Relaxed structures: CsKS

One point defect at a time was put into CsKS: K vacancy; Cs vacancy; O interstitial. The perfect cell has 24 atoms. Its lattice was held, and the atoms relaxed.

CsKS (P4/nmm), relaxed in r2SCAN:
{"group": "P4/nmm", "origin": 2, "cell": {"a": 5.123, "c": 8.241}, "sites": [["Cs", "2c", 0.25, 0.25, 0.362], ["K", "2a", 0.25, 0.75, 0], ["S", "2c", 0.25, 0.25, 0.7775]]}

CsKS (P4/nmm), relaxed in r2SCAN+D3(BJ)-ATM:
{"group": "P4/nmm", "origin": 2, "cell": {"a": 5.074, "c": 8.212}, "sites": [["Cs", "2c", 0.25, 0.25, 0.3618], ["K", "2a", 0.25, 0.75, 0], ["S", "2c", 0.25, 0.25, 0.7766]]}

A neutral K vacancy in CsKS (P4/nmm), 24-atom cell, spin-polarized, relaxed in r2SCAN:
{"group": "I-4m2", "cell": {"a": 10.246, "c": 16.482}, "sites": [["Cs", "8i", 0, 0.2372, 0.8192], ["Cs", "8i", 0, 0.2508, 0.3252], ["K", "2b", 0, 0, 0.5], ["K", "4f", 0, 0.5, 0.5009], ["K", "8g", 0.2366, 0.2366, 0], ["S", "8i", 0, 0.2522, 0.6086], ["S", "8i", 0, 0.2609, 0.1194]]}

A neutral K vacancy in CsKS (P4/nmm), 24-atom cell, spin-polarized, relaxed in PBEsol:
{"group": "I-4m2", "cell": {"a": 10.078, "c": 16.347}, "sites": [["Cs", "8i", 0, 0.2365, 0.3175], ["Cs", "8i", 0, 0.2525, 0.8242], ["K", "2a", 0, 0, 0], ["K", "4f", 0, 0.5, 0.0002], ["K", "8g", 0.2351, 0.2351, 0.5], ["S", "8i", 0, 0.2526, 0.1098], ["S", "8i", 0, 0.2607, 0.6211]]}

A neutral K vacancy in CsKS (P4/nmm), 24-atom cell, spin-polarized, relaxed in r2SCAN+D3(BJ)-ATM:
{"group": "I-4m2", "cell": {"a": 10.149, "c": 16.424}, "sites": [["Cs", "8i", 0, 0.2382, 0.8194], ["Cs", "8i", 0, 0.2496, 0.3251], ["K", "2b", 0, 0, 0.5], ["K", "4f", 0, 0.5, 0.5], ["K", "8g", 0.236, 0.236, 0], ["S", "8i", 0, 0.2526, 0.6089], ["S", "8i", 0, 0.2597, 0.1198]]}

A neutral Cs vacancy in CsKS (P4/nmm), 24-atom cell, spin-polarized, relaxed in r2SCAN:
{"group": "I4mm", "cell": {"a": 10.246, "c": 16.482}, "sites": [["Cs", "2a", 0, 0, 0.6826], ["Cs", "4b", 0, 0.5, 0.1813], ["Cs", "8c", 0.2376, 0.2376, 0.3145], ["K", "8d", 0, 0.2443, 0.0066], ["K", "8d", 0, 0.2508, 0.4975], ["S", "2a", 0, 0, 0.3905], ["S", "2a", 0, 0, 0.8904], ["S", "4b", 0, 0.5, 0.3896], ["S", "8c", 0.2412, 0.2412, 0.6096]]}

A neutral Cs vacancy in CsKS (P4/nmm), 24-atom cell, spin-polarized, relaxed in PBEsol:
{"group": "I4mm", "cell": {"a": 10.078, "c": 16.347}, "sites": [["Cs", "2a", 0, 0, 0.6842], ["Cs", "4b", 0, 0.5, 0.1824], ["Cs", "8c", 0.2368, 0.2368, 0.3132], ["K", "8d", 0, 0.2449, 0.0068], ["K", "8d", 0, 0.2501, 0.4975], ["S", "2a", 0, 0, 0.3886], ["S", "2a", 0, 0, 0.8902], ["S", "4b", 0, 0.5, 0.388], ["S", "8c", 0.2407, 0.2407, 0.611]]}

A neutral Cs vacancy in CsKS (P4/nmm), 24-atom cell, spin-polarized, relaxed in r2SCAN+D3(BJ)-ATM:
{"group": "I4mm", "cell": {"a": 10.149, "c": 16.424}, "sites": [["Cs", "2a", 0, 0, 0.6826], ["Cs", "4b", 0, 0.5, 0.1813], ["Cs", "8c", 0.2385, 0.2385, 0.3147], ["K", "8d", 0, 0.2444, 0.0067], ["K", "8d", 0, 0.2505, 0.4972], ["S", "2a", 0, 0, 0.3892], ["S", "2a", 0, 0, 0.8898], ["S", "4b", 0, 0.5, 0.3893], ["S", "8c", 0.2413, 0.2413, 0.6101]]}

A neutral O interstitial in CsKS (P4/nmm), 24-atom cell, relaxed in r2SCAN:
{"group": "I4mm", "cell": {"a": 10.246, "c": 16.482}, "sites": [["Cs", "2a", 0, 0, 0.1956], ["Cs", "2a", 0, 0, 0.6803], ["Cs", "4b", 0, 0.5, 0.1917], ["Cs", "8c", 0.2413, 0.2413, 0.8287], ["K", "8d", 0, 0.2499, 0.0108], ["K", "8d", 0, 0.2512, 0.5126], ["O", "2a", 0, 0, 0.4991], ["S", "2a", 0, 0, 0.3965], ["S", "2a", 0, 0, 0.8978], ["S", "4b", 0, 0.5, 0.3986], ["S", "8c", 0.2461, 0.2461, 0.123]]}

A neutral O interstitial in CsKS (P4/nmm), 24-atom cell, relaxed in PBEsol:
{"group": "I4mm", "cell": {"a": 10.078, "c": 16.347}, "sites": [["Cs", "2a", 0, 0, 0.1982], ["Cs", "2a", 0, 0, 0.6798], ["Cs", "4b", 0, 0.5, 0.193], ["Cs", "8c", 0.2411, 0.2411, 0.8276], ["K", "8d", 0, 0.2495, 0.0107], ["K", "8d", 0, 0.2526, 0.5128], ["O", "2a", 0, 0, 0.4988], ["S", "2a", 0, 0, 0.3954], ["S", "2a", 0, 0, 0.8957], ["S", "4b", 0, 0.5, 0.3972], ["S", "8c", 0.2458, 0.2458, 0.1243]]}

A neutral O interstitial in CsKS (P4/nmm), 24-atom cell, relaxed in r2SCAN+D3(BJ)-ATM:
{"group": "I4mm", "cell": {"a": 10.149, "c": 16.424}, "sites": [["Cs", "2a", 0, 0, 0.1957], ["Cs", "2a", 0, 0, 0.6808], ["Cs", "4b", 0, 0.5, 0.1915], ["Cs", "8c", 0.2419, 0.2419, 0.8288], ["K", "8d", 0, 0.2498, 0.0106], ["K", "8d", 0, 0.2521, 0.5127], ["O", "2a", 0, 0, 0.499], ["S", "2a", 0, 0, 0.3961], ["S", "2a", 0, 0, 0.8973], ["S", "4b", 0, 0.5, 0.3979], ["S", "8c", 0.2459, 0.2459, 0.1234]]}
